Relaxed structures from a DFT study of gaseous TiCl4(CO); name: carbonyltetrachlorotitanium

They can include metastable forms and fragments. An ion may have rearranged or come apart. Learned potentials proposed many of the starting structures.

The neutral form of TiCl4(CO) (1 C, 4 Cl, 1 O and 1 Ti atoms, singlet), relaxed in ωB97X-D3(BJ):
7
pbc="F F F"
Ti -0.113 0.682 0.41
Cl 2.039 0.743 0.068
Cl -1.377 1.015 -1.335
Cl -0.822 -0.797 1.845
Cl -0.417 2.516 1.508
C 0.267 -1.604 -0.962
O 0.424 -2.555 -1.535

The cation of TiCl4(CO) (1 C, 4 Cl, 1 O and 1 Ti atoms, charge +1, doublet), relaxed in ωB97X-D3(BJ):
7
pbc="F F F"
Ti 0.008 0.412 0.426
Cl 2.081 0.821 0.411
Cl -1.407 0.974 -1.302
Cl -0.57 -0.812 2.047
Cl -1.022 2.418 0.76
C 0.36 -1.45 -0.867
O 0.551 -2.363 -1.475

The anion of TiCl4(CO) (1 C, 4 Cl, 1 O and 1 Ti atoms, charge -1, doublet), relaxed in ωB97X-D3(BJ):
7
pbc="F F F"
Ti -0.101 0.578 0.35
Cl 2.149 0.789 -0.135
Cl -1.321 1.044 -1.556
Cl -0.862 -0.991 1.875
Cl -0.479 2.444 1.639
C 0.231 -1.446 -0.815
O 0.385 -2.419 -1.359

The neutral form of TiCl3(CO) (1 C, 3 Cl, 1 O and 1 Ti atoms, doublet), relaxed in ωB97X-D3(BJ):
6
pbc="F F F"
Ti 0.747 -0.074 -0.318
Cl 0.89 -2.29 -0.109
Cl 0.194 0.648 -2.334
Cl 1.77 1.071 1.274
C -1.289 0.246 0.53
O -2.312 0.398 0.957

The cation of TiCl3(CO) (1 C, 3 Cl, 1 O and 1 Ti atoms, charge +1, singlet), relaxed in ωB97X-D3(BJ):
6
pbc="F F F"
Ti 0.723 0.008 -0.116
Cl 1.225 -2.009 0.239
Cl 0.825 0.649 -2.123
Cl 1.368 1.395 1.335
C -1.522 -0.015 0.244
O -2.619 -0.028 0.421

The anion of TiCl3(CO) (1 C, 3 Cl, 1 O and 1 Ti atoms, charge -1, triplet), relaxed in ωB97X-D3(BJ):
6
pbc="F F F"
Ti 0.502 0.013 -0.351
Cl 0.288 -1.928 -1.619
Cl 0.252 2.006 -1.529
Cl 2.208 -0.008 1.234
C -1.155 -0.029 0.803
O -2.095 -0.052 1.462
